Relaxed structures from a DFT study of N in place of O at the 180° domain wall on (010) in polar orthorhombic (Pca21) Hf0.5Zr0.5O2

They can include metastable forms and reference structures, such as a clean host or a free molecule. Learned potentials proposed many of the starting structures, and made any amorphous part.

The defect with the wall at one place (Hf36NO143Zr36, charge -1), relaxed in r2SCAN+rVV10:
216
Lattice="5.0325 5.3034 0 -5.0325 5.3034 0 -0.0003 -0.0012 45.9899" pbc="T T T"
O -1.238 4.187 0.046
O 3.794 4.187 0.046
O -3.808 6.372 0.023
O 1.225 6.372 0.023
Hf 0.035 2.598 1.213
Zr -2.429 5.425 1.246
Zr 2.604 5.425 1.246
Hf 0.035 7.901 1.213
O -0.766 0.848 2.313
O 1.746 1.999 2.268
O -0.767 6.152 2.313
O 1.746 7.303 2.268
O -0.816 3.525 2.821
O -0.816 8.828 2.821
O -3.337 4.617 2.869
O 1.695 4.617 2.869
Zr -2.524 2.845 3.912
Zr 2.509 2.845 3.912
Hf -0.01 5.212 3.933
Hf -0.01 10.515 3.933
O -1.244 1.521 4.961
O -3.775 6.541 4.96
O 1.258 6.542 4.96
O -1.244 6.824 4.962
O 1.255 3.895 5.286
O -1.245 4.166 5.288
O 3.787 4.166 5.288
O 1.255 9.199 5.286
Hf 0.003 2.549 6.32
Zr -2.51 5.511 6.327
Zr 2.522 5.511 6.327
Hf 0.003 7.853 6.32
O 1.786 2.011 7.326
O 1.786 7.314 7.326
O -0.72 0.799 7.353
O -0.72 6.103 7.353
O -0.723 3.452 7.991
O -3.25 4.662 8.018
O 1.783 4.662 8.018
O -0.723 8.756 7.991
Zr -2.513 2.859 9.026
Zr 2.519 2.859 9.026
Hf 0.001 5.202 9.033
Hf 0.001 10.505 9.033
O -1.245 1.515 10.056
O -3.777 6.548 10.057
O 1.255 6.548 10.058
O -1.245 6.818 10.056
O 1.25 3.892 10.385
O -1.252 4.172 10.383
O 3.781 4.172 10.383
O 1.25 9.195 10.385
Hf -0.015 2.561 11.42
Zr -2.527 5.498 11.441
Zr 2.505 5.498 11.441
Hf -0.015 7.865 11.42
O -0.816 0.87 12.519
O 1.696 1.97 12.473
O -0.816 6.173 12.518
O 1.696 7.273 12.474
O -0.777 3.5 13.034
O -0.777 8.803 13.034
O -3.297 4.652 13.076
O 1.735 4.652 13.076
Zr -2.444 2.777 14.11
Zr 2.588 2.778 14.11
Hf 0.025 5.253 14.139
Hf 0.025 10.556 14.139
O -1.238 1.544 15.296
O 1.206 3.727 15.325
O -1.238 6.848 15.295
O 1.206 9.03 15.325
O -1.292 4.258 15.369
O 3.741 4.257 15.368
O -3.783 6.44 15.36
O 1.249 6.439 15.361
Hf -0.078 2.723 16.59
Zr -2.651 5.202 16.628
Zr 2.382 5.202 16.628
Hf -0.078 8.026 16.589
O -1.783 3.327 17.617
O -1.783 8.63 17.616
O 0.73 4.465 17.665
O 0.729 9.768 17.665
O 0.822 1.773 18.144
O 0.823 7.076 18.145
O -1.691 6.025 18.198
O 3.341 6.024 18.2
Hf -0.012 0.107 19.308
Hf -0.011 5.413 19.306
Zr -2.53 7.78 19.285
Zr 2.502 7.779 19.286
O 1.207 3.796 20.304
O -1.296 4.09 20.299
O 3.736 4.089 20.301
O 1.206 9.095 20.303
O -1.262 1.426 20.628
O -3.793 6.459 20.624
O 1.238 6.46 20.628
O -1.261 6.731 20.624
Hf -0.029 2.778 21.693
Zr -2.544 5.112 21.701
Zr 2.486 5.111 21.704
Hf -0.026 8.075 21.698
O -1.821 3.304 22.664
O 0.687 4.535 22.694
O -1.819 8.609 22.662
O 0.688 9.838 22.685
O 0.712 1.869 23.331
O 0.719 7.175 23.346
O -1.781 5.974 23.357
O 3.239 5.967 23.372
Hf -0.005 0.12 24.4
Hf -0.004 5.427 24.416
Zr -2.522 7.758 24.401
Zr 2.522 7.764 24.413
O 1.24 3.828 25.386
O 3.768 4.048 25.372
O -1.291 4.08 25.369
O 1.226 9.12 25.378
O -3.77 6.462 25.702
O -1.248 6.708 25.748
O -1.243 1.389 25.759
O 1.259 6.482 25.752
Hf 0.01 2.765 26.821
Zr -2.539 5.116 26.795
Zr 2.52 5.091 26.783
Hf 0.01 8.075 26.784
O -1.831 3.288 27.733
O -1.779 8.604 27.745
O 0.707 4.56 27.772
O 0.704 9.806 27.775
N 0.729 1.856 28.466
O -1.731 5.923 28.479
O 3.194 5.915 28.519
O 0.727 7.188 28.473
Zr -2.554 7.711 29.425
Hf 0.031 0.165 29.468
Hf 0.046 5.436 29.494
Zr 2.561 7.746 29.475
O 1.288 3.853 30.506
O -1.21 4.022 30.481
O 3.818 4.038 30.524
O 1.296 9.14 30.486
O -1.236 1.383 30.883
O -3.764 6.479 30.934
O 1.278 6.499 30.873
O -1.23 6.659 30.873
Hf 0.039 2.771 31.841
Zr -2.481 5.087 31.846
Zr 2.552 5.088 31.84
Hf 0.013 8.084 31.82
O -1.776 3.286 32.863
O 0.72 4.522 32.893
O -1.785 8.59 32.875
O 0.728 9.816 32.899
O 0.692 1.885 33.585
O -1.812 5.93 33.603
O 3.228 5.93 33.6
O 0.697 7.183 33.563
Zr 2.517 7.741 34.542
Hf 0.007 0.119 34.556
Hf 0.006 5.427 34.554
Zr -2.513 7.742 34.554
O 1.267 3.819 35.597
O -1.235 4.042 35.592
O 3.798 4.043 35.597
O 1.267 9.12 35.597
O -1.263 1.396 35.961
O -3.793 6.463 35.964
O 1.24 6.466 35.957
O -1.26 6.699 35.963
Hf 0.005 2.767 36.932
Zr -2.509 5.094 36.938
Zr 2.521 5.098 36.938
Hf 0.007 8.071 36.934
O -1.786 3.299 37.968
O 0.719 4.511 37.995
O -1.786 8.604 37.969
O 0.721 9.813 37.996
O 0.693 1.871 38.649
O 0.695 7.173 38.648
O -1.812 5.942 38.674
O 3.22 5.942 38.675
Hf -0.017 0.112 39.649
Hf -0.017 5.415 39.649
Zr -2.536 7.75 39.641
Zr 2.497 7.75 39.642
O 1.244 3.798 40.706
O -1.256 4.064 40.707
O 3.777 4.064 40.707
O 1.245 9.101 40.706
O -1.282 1.422 41.036
O -3.813 6.437 41.033
O 1.22 6.437 41.033
O -1.282 6.725 41.035
Hf -0.003 2.75 42.035
Hf -0.003 8.053 42.035
Zr -2.521 5.115 42.057
Zr 2.511 5.115 42.057
O -1.693 3.354 43.13
O -1.693 8.658 43.13
O 0.819 4.421 43.182
O 0.82 9.725 43.183
O 0.739 1.805 43.673
O -1.774 5.963 43.722
O 3.258 5.963 43.722
O 0.739 7.109 43.673
Zr 2.395 2.539 44.717
Zr 2.395 7.842 44.717
Hf -0.063 5.365 44.755
Hf 4.969 5.365 44.755
O -1.273 1.596 45.966
O 1.247 3.78 45.963
O -1.272 6.899 45.966
O 1.247 9.084 45.964

The defect with the wall at one place (Hf36NO143Zr36, charge -1), relaxed in r2SCAN+rVV10:
216
Lattice="5.0325 5.3034 0 -5.0325 5.3034 0 -0.0003 -0.0012 45.9899" pbc="T T T"
O -1.311 4.168 0.012
O 3.722 4.168 0.013
O -3.792 6.348 0.02
O 1.24 6.348 0.02
Hf 0.022 2.584 1.244
Hf 0.021 7.888 1.243
Zr -2.434 5.409 1.286
Zr 2.599 5.409 1.286
O -0.784 0.845 2.317
O 1.73 1.984 2.265
O -0.783 6.148 2.316
O 1.728 7.286 2.266
O -0.884 3.538 2.794
O -3.404 4.586 2.849
O -0.884 8.841 2.794
O 1.631 4.588 2.851
Zr -2.564 2.834 3.939
Zr 2.469 2.833 3.942
Hf -0.049 5.2 3.964
Hf -0.051 10.5 3.964
O -3.797 6.523 4.946
O -1.268 1.512 4.951
O 1.236 6.525 4.952
O -1.265 6.817 4.951
O 1.197 3.886 5.279
O -1.304 4.149 5.277
O 3.729 4.15 5.281
O 1.197 9.186 5.278
Hf -0.034 2.53 6.344
Zr -2.55 5.501 6.357
Zr 2.483 5.505 6.361
Hf -0.031 7.831 6.354
O 1.772 2.014 7.297
O -0.743 6.068 7.33
O 4.295 6.069 7.331
O 1.767 7.311 7.318
O -0.773 3.432 7.99
O -3.308 4.641 8.019
O 1.733 4.649 8.028
O -0.781 8.732 8
Zr -2.572 2.863 9.078
Zr 2.437 2.851 9.059
Hf -0.077 5.174 9.066
Hf -0.075 10.473 9.059
O 1.187 1.266 9.961
O -1.312 1.446 10.031
O 1.187 6.579 10.027
O -1.302 6.769 10.012
O 1.17 3.94 10.398
O -1.326 4.118 10.38
O 3.7 4.108 10.415
O 1.164 9.228 10.413
Zr 2.434 5.514 11.421
Zr -2.592 5.562 11.449
Hf -0.082 7.826 11.419
Hf -0.025 2.499 11.451
N 1.777 2.003 12.384
O -0.69 6.043 12.407
O 4.245 6.053 12.438
O 1.756 7.328 12.389
O -0.753 3.421 13.127
O -0.701 8.716 13.144
O -3.263 4.639 13.169
O 1.773 4.703 13.166
Zr 2.46 2.836 14.065
Zr -2.572 2.855 14.111
Hf -0.048 5.17 14.131
Hf -0.037 10.485 14.126
O -1.302 1.476 15.144
O 1.197 6.571 15.141
O -1.301 6.761 15.136
O -3.841 6.546 15.181
O 1.206 3.916 15.518
O -1.291 4.118 15.523
O 3.769 4.147 15.537
O 1.222 9.205 15.528
Hf -0.044 2.528 16.49
Zr -2.559 5.502 16.498
Zr 2.472 5.503 16.486
Hf -0.056 7.835 16.482
O 1.761 2.01 17.521
O -0.747 6.083 17.541
O 1.752 7.311 17.514
O 4.277 6.09 17.553
O -0.731 3.424 18.215
O -3.257 4.668 18.246
O 1.777 4.668 18.241
O -0.728 8.723 18.218
Zr -2.551 2.855 19.194
Zr 2.484 2.86 19.2
Hf -0.033 5.18 19.205
Hf -0.036 10.483 19.207
O -1.296 1.484 20.246
O -3.827 6.559 20.243
O 1.207 6.559 20.242
O -1.294 6.785 20.243
O 1.229 3.904 20.606
O -1.271 4.139 20.605
O 3.761 4.139 20.607
O 1.23 9.204 20.607
Hf -0.038 2.533 21.584
Zr -2.552 5.505 21.588
Zr 2.48 5.507 21.59
Hf -0.037 7.836 21.584
O 1.754 2.001 22.614
O -0.752 6.092 22.642
O 4.28 6.092 22.643
O 1.753 7.303 22.615
O -0.731 3.43 23.295
O -3.257 4.661 23.321
O 1.775 4.661 23.321
O -0.731 8.733 23.295
Zr -2.534 2.853 24.293
Zr 2.498 2.852 24.292
Hf -0.02 5.187 24.3
Hf -0.02 10.491 24.3
O -1.281 1.502 25.353
O -3.813 6.539 25.353
O 1.219 6.539 25.354
O -1.281 6.805 25.352
O 1.242 3.878 25.682
O -1.26 4.165 25.68
O 3.772 4.165 25.68
O 1.242 9.182 25.682
Hf -0.037 2.55 26.685
Zr -2.551 5.488 26.709
Zr 2.482 5.487 26.709
Hf -0.037 7.853 26.685
O 1.655 1.947 27.775
O -0.857 6.179 27.827
O 4.175 6.179 27.827
O 1.655 7.251 27.775
O -0.783 3.494 28.321
O -0.783 8.797 28.321
O -3.303 4.642 28.37
O 1.73 4.642 28.37
Zr -2.441 2.762 29.369
Zr 2.592 2.762 29.369
Hf 0.018 5.238 29.407
Hf 0.018 10.542 29.408
O -1.286 1.52 30.606
O 1.223 3.704 30.614
O -1.287 6.823 30.606
O 1.223 9.007 30.614
O -1.274 4.233 30.661
O 3.758 4.233 30.661
O -3.834 6.417 30.683
O 1.198 6.417 30.682
Hf -0.082 2.703 31.854
Zr -2.653 5.178 31.889
Zr 2.38 5.178 31.889
Hf -0.082 8.006 31.854
O -1.795 3.299 32.906
O -1.795 8.602 32.906
O 0.718 4.45 32.952
O 0.718 9.754 32.952
O 0.771 1.772 33.458
O -1.741 5.987 33.507
O 3.291 5.987 33.506
O 0.771 7.075 33.458
Hf -0.038 0.088 34.576
Hf -0.038 5.391 34.576
Zr -2.558 7.758 34.553
Zr 2.475 7.758 34.553
O 1.192 3.778 35.6
O -1.309 4.062 35.597
O 3.723 4.062 35.598
O 1.192 9.081 35.6
O -1.303 1.404 35.924
O -3.835 6.438 35.926
O 1.198 6.438 35.926
O -1.303 6.708 35.924
Hf -0.054 2.751 36.962
Zr -2.573 5.092 36.97
Zr 2.46 5.092 36.969
Hf -0.054 8.054 36.962
O -1.838 3.288 37.965
O 0.668 4.502 37.992
O -1.838 8.592 37.965
O 0.668 9.805 37.992
O 0.673 1.847 38.63
O 0.673 7.15 38.629
O -1.833 5.943 38.657
O 3.2 5.943 38.657
Hf -0.052 0.098 39.676
Hf -0.052 5.401 39.676
Zr -2.57 7.744 39.67
Zr 2.462 7.744 39.67
O 1.19 3.785 40.694
O -1.31 4.056 40.696
O 3.722 4.056 40.696
O 1.19 9.088 40.694
O -1.301 1.408 41.024
O -3.832 6.432 41.022
O 1.201 6.432 41.022
O -1.301 6.711 41.024
Hf -0.039 2.739 42.063
Zr -2.559 5.104 42.085
Zr 2.473 5.105 42.085
Hf -0.039 8.042 42.063
O -1.753 3.328 43.112
O -1.753 8.631 43.112
O 0.758 4.432 43.156
O 0.758 9.736 43.157
O 0.723 1.799 43.674
O -1.789 5.95 43.717
O 3.243 5.95 43.718
O 0.724 7.103 43.673
Zr 2.389 2.523 44.754
Hf -0.078 5.351 44.784
Hf 4.955 5.351 44.784
Zr 2.389 7.826 44.754
O 1.174 3.756 45.928
O 1.174 9.059 45.927
O -1.258 1.575 45.965
O -1.258 6.879 45.965

The defect with the wall at one place (Hf36NO143Zr36, charge -1), relaxed in r2SCAN+rVV10:
216
Lattice="5.0325 5.3034 0 -5.0325 5.3034 0 -0.0003 -0.0012 45.9899" pbc="T T T"
O -1.25 4.183 0.032
O 3.782 4.183 0.031
O -3.79 6.369 0.019
O 1.243 6.369 0.019
Hf 0.043 2.598 1.219
Hf 0.043 7.901 1.219
Zr -2.418 5.424 1.256
Zr 2.615 5.424 1.256
O -0.759 0.852 2.31
O 1.753 2 2.263
O -0.759 6.155 2.311
O 1.754 7.303 2.263
O -0.824 3.534 2.808
O -0.824 8.837 2.808
O -3.345 4.612 2.858
O 1.688 4.612 2.859
Zr -2.522 2.845 3.917
Zr 2.511 2.845 3.917
Hf -0.008 5.212 3.94
Hf -0.008 10.516 3.94
O -1.235 1.524 4.955
O -3.766 6.539 4.953
O 1.267 6.539 4.953
O -1.235 6.827 4.955
O 1.251 3.895 5.278
O -1.249 4.166 5.28
O 3.783 4.166 5.279
O 1.251 9.198 5.278
Hf 0.007 2.549 6.326
Zr -2.507 5.512 6.334
Zr 2.525 5.511 6.334
Hf 0.007 7.852 6.327
O -0.716 0.797 7.347
O 1.79 2.012 7.32
O -0.716 6.1 7.347
O 1.79 7.315 7.32
O -0.727 3.455 7.984
O -3.254 4.659 8.011
O 1.779 4.659 8.011
O -0.727 8.758 7.984
Zr -2.515 2.858 9.034
Zr 2.517 2.858 9.034
Hf 0 5.202 9.04
Hf 0 10.505 9.039
O -1.239 1.515 10.049
O -3.771 6.547 10.05
O -1.239 6.819 10.048
O 1.262 6.546 10.051
O 1.243 3.893 10.379
O -1.258 4.17 10.377
O 3.774 4.17 10.376
O 1.243 9.195 10.378
Hf -0.015 2.561 11.428
Zr -2.527 5.498 11.447
Zr 2.505 5.497 11.448
Hf -0.015 7.864 11.428
O -0.809 0.864 12.508
O 1.704 1.974 12.464
O -0.808 6.166 12.507
O 1.701 7.276 12.467
O -0.783 3.5 13.032
O -0.786 8.803 13.029
O -3.305 4.648 13.069
O 1.728 4.651 13.073
Zr -2.452 2.781 14.119
Zr 2.578 2.78 14.121
Hf 0.018 5.256 14.147
Hf 0.018 10.554 14.145
O -1.221 1.553 15.28
O 1.19 3.731 15.327
O -3.763 6.439 15.335
O -1.219 6.857 15.277
O 1.19 9.03 15.323
O -1.309 4.267 15.366
O 3.723 4.264 15.365
O 1.264 6.438 15.353
Hf -0.088 2.726 16.596
Zr -2.661 5.21 16.64
Zr 2.372 5.202 16.644
Hf -0.079 8.019 16.602
O -1.781 3.334 17.62
O -1.778 8.64 17.616
O 0.733 4.456 17.677
O 0.732 9.757 17.662
O 0.85 1.753 18.108
O 0.849 7.067 18.14
O -1.658 6.043 18.174
O 3.36 6.038 18.191
Hf -0.01 0.097 19.302
Hf -0.01 5.408 19.323
Zr -2.527 7.775 19.285
Zr 2.519 7.781 19.302
O 1.22 3.794 20.31
O -1.316 4.111 20.29
O 3.746 4.077 20.293
O 1.206 9.086 20.302
O -1.251 1.41 20.64
O -3.777 6.439 20.574
O 1.249 6.459 20.637
O -1.257 6.732 20.627
Hf -0.006 2.76 21.734
Zr -2.562 5.125 21.713
Zr 2.504 5.096 21.698
Hf -0.005 8.063 21.697
O -1.829 3.295 22.654
O 0.709 4.551 22.691
O -1.778 8.611 22.664
O 0.703 9.793 22.692
N 0.748 1.837 23.355
O -1.716 5.932 23.375
O 3.204 5.923 23.42
O 0.739 7.177 23.373
Zr -2.553 7.71 24.334
Hf 0.03 0.163 24.378
Hf 0.045 5.433 24.407
Zr 2.557 7.748 24.386
O 1.285 3.85 25.415
O -1.213 4.026 25.394
O 3.815 4.042 25.437
O 1.292 9.139 25.398
O -1.238 1.387 25.789
O -3.768 6.479 25.841
O 1.276 6.498 25.782
O -1.233 6.662 25.779
Hf 0.009 8.085 26.732
Hf 0.036 2.772 26.754
Zr -2.485 5.088 26.759
Zr 2.55 5.089 26.752
O -1.78 3.287 27.772
O 0.717 4.524 27.803
O -1.79 8.59 27.785
O 0.724 9.819 27.809
O 0.693 1.887 28.495
O -1.812 5.932 28.514
O 3.228 5.933 28.509
O 0.695 7.185 28.474
Hf 0.008 0.121 29.468
Hf 0.006 5.429 29.466
Zr -2.512 7.743 29.467
Zr 2.517 7.742 29.454
O 1.266 3.822 30.504
O -1.235 4.041 30.499
O 3.798 4.042 30.504
O 1.267 9.123 30.505
O -1.261 1.394 30.872
O -3.79 6.468 30.875
O 1.242 6.47 30.867
O -1.258 6.697 30.875
Hf 0.005 2.77 31.843
Zr -2.509 5.094 31.848
Zr 2.521 5.097 31.849
Hf 0.007 8.075 31.845
O -1.798 3.293 32.868
O 0.706 4.521 32.894
O -1.798 8.598 32.868
O 0.708 9.823 32.896
O 0.691 1.878 33.564
O -1.815 5.938 33.591
O 3.218 5.938 33.591
O 0.693 7.18 33.563
Hf -0.006 0.12 34.562
Hf -0.006 5.423 34.562
Zr -2.524 7.746 34.554
Zr 2.509 7.746 34.555
O 1.25 3.817 35.591
O -1.251 4.045 35.59
O 3.781 4.045 35.591
O 1.25 9.12 35.592
O -1.268 1.397 35.955
O -3.799 6.466 35.954
O 1.233 6.466 35.953
O -1.268 6.701 35.954
Hf -0.004 2.768 36.941
Zr -2.522 5.097 36.946
Zr 2.51 5.097 36.946
Hf -0.005 8.072 36.94
O -1.799 3.298 37.962
O 0.707 4.514 37.989
O -1.799 8.602 37.962
O 0.707 9.817 37.989
O 0.691 1.87 38.643
O 0.691 7.173 38.642
O -1.815 5.944 38.669
O 3.217 5.943 38.669
Zr -2.539 7.752 39.649
Zr 2.494 7.752 39.649
Hf -0.021 0.113 39.656
Hf -0.021 5.416 39.656
O 1.236 3.799 40.698
O -1.265 4.064 40.699
O 3.768 4.064 40.7
O 1.236 9.103 40.698
O -1.279 1.42 41.029
O -3.809 6.441 41.027
O 1.223 6.441 41.027
O -1.279 6.723 41.029
Hf -0.005 2.751 42.041
Hf -0.005 8.054 42.041
Zr -2.524 5.116 42.063
Zr 2.509 5.115 42.063
O -1.706 3.347 43.118
O -1.705 8.651 43.118
O 0.807 4.431 43.168
O 0.807 9.734 43.168
O 0.743 1.809 43.671
O -1.769 5.96 43.718
O 3.263 5.96 43.718
O 0.743 7.112 43.672
Zr 2.405 2.537 44.726
Zr 2.404 7.84 44.726
Hf -0.056 0.062 44.762
Hf -0.056 5.365 44.763
O 1.234 3.778 45.946
O 1.235 9.081 45.946
O -1.255 1.592 45.961
O -1.255 6.896 45.961

The defect with the wall at one place (Hf36NO143Zr36, charge -1), relaxed in r2SCAN+rVV10:
216
Lattice="5.0325 5.3034 0 -5.0325 5.3034 0 -0.0003 -0.0012 45.9899" pbc="T T T"
O -1.249 4.19 0.037
O 3.783 4.19 0.037
O -3.784 6.373 0.022
O 1.248 6.373 0.022
Hf 0.046 2.609 1.221
Hf 0.046 7.912 1.221
Zr -2.407 5.438 1.261
Zr 2.625 5.438 1.261
O -0.751 0.868 2.312
O 1.763 2.019 2.26
O -0.751 6.172 2.312
O 1.763 7.323 2.26
O -0.818 3.552 2.809
O -0.818 8.855 2.809
O -3.339 4.629 2.86
O 1.693 4.629 2.86
Zr -2.516 2.863 3.919
Zr 2.516 2.863 3.919
Hf -0.002 5.229 3.945
Hf -0.002 10.532 3.945
O -1.227 1.542 4.953
O -3.758 6.56 4.95
O 1.275 6.56 4.95
O -1.227 6.845 4.953
O 1.257 3.917 5.279
O -1.244 4.182 5.281
O 3.788 4.182 5.281
O 1.257 9.22 5.279
Hf 0.015 2.567 6.329
Zr -2.498 5.535 6.335
Zr 2.534 5.535 6.335
Hf 0.015 7.87 6.329
O -0.696 0.81 7.338
O 1.81 2.04 7.312
O -0.696 6.113 7.338
O 1.81 7.343 7.312
O -0.713 3.472 7.99
O -3.24 4.685 8.017
O 1.792 4.685 8.017
O -0.713 8.775 7.99
Zr -2.513 2.887 9.038
Zr 2.519 2.887 9.037
Hf 0.002 5.218 9.044
Hf 0.002 10.522 9.044
O -1.233 1.524 10.029
O -3.765 6.587 10.028
O 1.268 6.587 10.028
O -1.233 6.827 10.027
O 1.247 3.939 10.388
O -1.254 4.172 10.387
O 3.778 4.172 10.386
O 1.247 9.242 10.388
Hf 0.004 2.567 11.424
Zr -2.51 5.544 11.432
Zr 2.522 5.543 11.431
Hf 0.003 7.869 11.422
O -0.704 0.816 12.426
O 1.805 2.047 12.397
O -0.702 6.117 12.424
O 1.802 7.348 12.4
O -0.714 3.475 13.081
O -3.242 4.69 13.106
O 1.789 4.692 13.107
O -0.716 8.779 13.077
Zr -2.513 2.885 14.133
Zr 2.52 2.888 14.135
Hf 0.002 5.228 14.141
Hf -0.002 10.529 14.139
O -1.233 1.541 15.131
O -3.767 6.579 15.126
O 1.27 6.575 15.143
O -1.23 6.842 15.125
O 1.239 3.926 15.469
O -1.262 4.19 15.469
O 3.767 4.195 15.462
O 1.239 9.225 15.464
Hf -0.014 2.589 16.519
Zr -2.527 5.53 16.54
Hf -0.004 7.882 16.528
Zr 2.505 5.525 16.558
O 1.723 2.012 17.523
O -0.789 0.886 17.582
O -0.791 6.175 17.574
O 1.718 7.312 17.57
O -0.769 3.52 18.138
O -0.79 8.836 18.103
O -3.305 4.666 18.151
O 1.728 4.684 18.175
Zr -2.433 2.834 19.239
Zr 2.566 2.815 19.203
Hf 0.009 10.565 19.223
Hf -0.013 5.283 19.262
O -3.726 6.451 20.345
O -1.176 6.915 20.281
O -1.21 1.566 20.37
O 1.187 3.757 20.43
O 1.173 9.055 20.439
O -1.352 4.331 20.47
O 3.723 4.283 20.46
O 1.267 6.442 20.482
Hf -0.028 2.683 21.703
Zr 2.382 5.195 21.742
Hf -0.05 7.951 21.68
Zr -2.777 5.249 21.806
O -1.688 8.634 22.718
O -1.693 3.318 22.75
O 0.844 4.338 22.843
O 0.818 9.552 22.873
N 0.989 1.547 23.094
O -1.5 6.028 23.196
O 0.945 6.951 23.192
O 3.383 5.986 23.314
Zr -2.557 7.706 24.263
Zr 2.527 7.755 24.34
Hf 0.03 0.098 24.365
Hf 0.035 5.368 24.389
O 1.269 3.752 25.433
O -1.239 4.056 25.419
O 3.804 4.064 25.453
O 1.274 9.058 25.451
O -1.27 1.409 25.738
O 1.234 6.427 25.744
O -1.277 6.681 25.711
O -3.811 6.424 25.779
Hf -0.029 8.043 26.738
Hf 0.004 2.737 26.758
Zr -2.523 5.076 26.764
Zr 2.521 5.071 26.751
O -1.782 3.28 27.788
O 0.716 4.492 27.81
O -1.795 8.577 27.794
O 0.718 9.788 27.824
O 0.704 1.848 28.472
O -1.801 5.926 28.49
O 3.234 5.925 28.486
O 0.7 7.15 28.458
Hf -0.007 0.096 29.467
Hf -0.005 5.402 29.463
Zr -2.525 7.726 29.467
Zr 2.502 7.726 29.452
O 1.25 3.797 30.505
O -1.252 4.029 30.502
O 3.781 4.028 30.505
O 1.251 9.098 30.509
O -1.276 1.38 30.864
O -3.805 6.445 30.868
O 1.227 6.445 30.862
O -1.273 6.681 30.867
Hf -0.011 2.751 31.844
Hf -0.008 8.054 31.847
Zr -2.524 5.077 31.852
Zr 2.506 5.08 31.852
O -1.808 3.277 32.869
O 0.695 4.503 32.895
O -1.809 8.581 32.868
O 0.696 9.805 32.897
O 0.683 1.86 33.561
O -1.822 5.923 33.588
O 3.211 5.923 33.588
O 0.686 7.162 33.56
Hf -0.015 0.105 34.564
Hf -0.015 5.408 34.564
Zr -2.534 7.731 34.556
Zr 2.5 7.731 34.558
O 1.241 3.803 35.591
O -1.261 4.032 35.59
O 3.771 4.032 35.59
O 1.241 9.106 35.591
O -1.275 1.384 35.953
O -3.807 6.452 35.952
O 1.226 6.452 35.952
O -1.275 6.687 35.953
Hf -0.012 2.756 36.942
Zr -2.53 5.085 36.949
Zr 2.503 5.085 36.949
Hf -0.013 8.059 36.942
O -1.805 3.287 37.961
O 0.7 4.504 37.988
O -1.806 8.59 37.961
O 0.7 9.807 37.988
O 0.687 1.86 38.641
O 0.687 7.163 38.641
O -1.819 5.934 38.668
O 3.213 5.933 38.668
Hf -0.024 0.104 39.658
Hf -0.024 5.407 39.658
Zr -2.543 7.742 39.652
Zr 2.49 7.742 39.652
O 1.232 3.792 40.696
O -1.269 4.056 40.698
O 3.764 4.056 40.698
O 1.232 9.095 40.696
O -1.28 1.412 41.029
O -3.81 6.434 41.026
O 1.222 6.434 41.026
O -1.28 6.716 41.029
Hf -0.006 2.745 42.042
Hf -0.007 8.049 42.042
Zr -2.525 5.11 42.067
Zr 2.508 5.11 42.067
O -1.707 3.341 43.116
O -1.707 8.645 43.116
O 0.803 4.428 43.165
O 0.803 9.731 43.165
O 0.747 1.804 43.669
O -1.768 5.954 43.72
O 3.265 5.954 43.72
O 0.747 7.108 43.669
Zr 2.405 2.535 44.727
Zr 2.405 7.839 44.728
Hf -0.05 0.061 44.766
Hf -0.05 5.365 44.766
O 1.233 3.782 45.936
O 1.233 9.085 45.936
O -1.247 1.599 45.958
O -1.247 6.902 45.958
